Relaxed structures from a DFT study of the reaction H* + H* → H2(g) (recombinative desorption) at the two atoms of one dimer (Ge-H and Ge-H) on H-covered Ge(001)-2×1, strained by +1.5% in its plane

They can include metastable forms and reference structures, such as a clean host or a free molecule. Learned potentials proposed many of the starting structures, and made any amorphous part.

A slab (Ge112H48), relaxed in r2SCAN+rVV10 with the first 64 atoms held:
160
Lattice="16.241 0 0 0 16.241 0 0 0 25" pbc="T T F"
H 2.03 0.848 6
H 6.09 0.848 6
H 10.151 0.848 6
H 14.211 0.848 6
H 2.03 3.212 6
H 6.09 3.212 6
H 10.151 3.212 6
H 14.211 3.212 6
H 2.03 4.908 6
H 6.09 4.908 6
H 10.151 4.908 6
H 14.211 4.908 6
H 2.03 7.272 6
H 6.09 7.272 6
H 10.151 7.272 6
H 14.211 7.272 6
H 2.03 8.969 6
H 6.09 8.969 6
H 10.151 8.969 6
H 14.211 8.969 6
H 2.03 11.333 6
H 6.09 11.333 6
H 10.151 11.333 6
H 14.211 11.333 6
H 2.03 13.029 6
H 6.09 13.029 6
H 10.151 13.029 6
H 14.211 13.029 6
H 2.03 15.393 6
H 6.09 15.393 6
H 10.151 15.393 6
H 14.211 15.393 6
Ge 2.03 2.03 6.987
Ge 6.09 2.03 6.987
Ge 10.151 2.03 6.987
Ge 14.211 2.03 6.987
Ge 2.03 6.09 6.987
Ge 6.09 6.09 6.987
Ge 10.151 6.09 6.987
Ge 14.211 6.09 6.987
Ge 2.03 10.151 6.987
Ge 6.09 10.151 6.987
Ge 10.151 10.151 6.987
Ge 14.211 10.151 6.987
Ge 2.03 14.211 6.987
Ge 6.09 14.211 6.987
Ge 10.151 14.211 6.987
Ge 14.211 14.211 6.987
Ge 0 2.03 8.387
Ge 4.06 2.03 8.387
Ge 8.12 2.03 8.387
Ge 12.181 2.03 8.387
Ge 0 6.09 8.387
Ge 4.06 6.09 8.387
Ge 8.12 6.09 8.387
Ge 12.181 6.09 8.387
Ge 0 10.151 8.387
Ge 4.06 10.151 8.387
Ge 8.12 10.151 8.387
Ge 12.181 10.151 8.387
Ge 0 14.211 8.387
Ge 4.06 14.211 8.387
Ge 8.12 14.211 8.387
Ge 12.181 14.211 8.387
Ge 4.092 0 9.779
Ge 8.088 0 9.779
Ge 12.213 0 9.779
Ge 16.209 0 9.779
Ge 4.092 4.06 9.779
Ge 8.088 4.06 9.779
Ge 12.213 4.06 9.779
Ge 16.209 4.06 9.779
Ge 4.092 8.12 9.779
Ge 8.088 8.121 9.779
Ge 12.213 8.12 9.779
Ge 16.209 8.121 9.779
Ge 4.092 12.181 9.779
Ge 8.088 12.181 9.779
Ge 12.213 12.181 9.779
Ge 16.209 12.181 9.779
Ge 2.03 0 11.084
Ge 10.15 0 11.084
Ge 2.03 4.06 11.084
Ge 10.15 4.06 11.084
Ge 2.03 8.12 11.085
Ge 10.15 8.121 11.085
Ge 2.03 12.181 11.084
Ge 10.151 12.181 11.084
Ge 6.09 0 11.268
Ge 14.211 0 11.267
Ge 6.09 4.06 11.267
Ge 14.211 4.06 11.268
Ge 6.09 8.121 11.268
Ge 14.211 8.12 11.268
Ge 6.09 12.181 11.268
Ge 14.211 12.181 11.267
Ge 2.03 2.03 12.428
Ge 10.151 2.03 12.428
Ge 2.03 6.09 12.428
Ge 10.15 6.09 12.428
Ge 2.03 10.151 12.428
Ge 10.15 10.151 12.428
Ge 2.03 14.211 12.428
Ge 10.15 14.211 12.428
Ge 6.09 2.03 12.718
Ge 14.211 2.03 12.718
Ge 6.09 6.09 12.718
Ge 14.21 6.09 12.719
Ge 6.09 10.151 12.718
Ge 14.211 10.151 12.718
Ge 6.09 14.211 12.719
Ge 14.211 14.211 12.718
Ge 0.13 2.03 13.984
Ge 3.931 2.03 13.984
Ge 8.25 2.031 13.984
Ge 12.051 2.03 13.984
Ge 0.129 6.09 13.984
Ge 3.93 6.09 13.983
Ge 8.25 6.091 13.983
Ge 12.051 6.09 13.984
Ge 0.129 10.151 13.983
Ge 3.93 10.151 13.984
Ge 8.25 10.151 13.984
Ge 12.051 10.15 13.984
Ge 0.129 14.211 13.983
Ge 3.93 14.21 13.984
Ge 8.25 14.211 13.984
Ge 12.051 14.211 13.983
Ge 0.779 0 15.222
Ge 3.281 0 15.223
Ge 8.899 0 15.222
Ge 11.402 0 15.223
Ge 0.779 4.06 15.222
Ge 3.282 4.06 15.222
Ge 8.899 4.061 15.222
Ge 11.402 4.06 15.223
Ge 0.779 8.12 15.222
Ge 3.281 8.12 15.222
Ge 8.899 8.121 15.222
Ge 11.402 8.121 15.223
Ge 0.778 12.181 15.222
Ge 3.281 12.18 15.223
Ge 8.9 12.181 15.222
Ge 11.402 12.181 15.223
H 0.263 -0.001 16.673
H 3.796 0.001 16.673
H 8.385 0 16.673
H 11.917 0 16.674
H 0.265 4.059 16.674
H 3.797 4.061 16.673
H 8.385 4.06 16.674
H 11.916 4.061 16.674
H 0.264 8.12 16.673
H 3.796 8.121 16.673
H 8.385 8.12 16.674
H 11.915 8.121 16.674
H 0.263 12.18 16.673
H 3.795 12.181 16.674
H 8.385 12.18 16.673
H 11.917 12.182 16.673
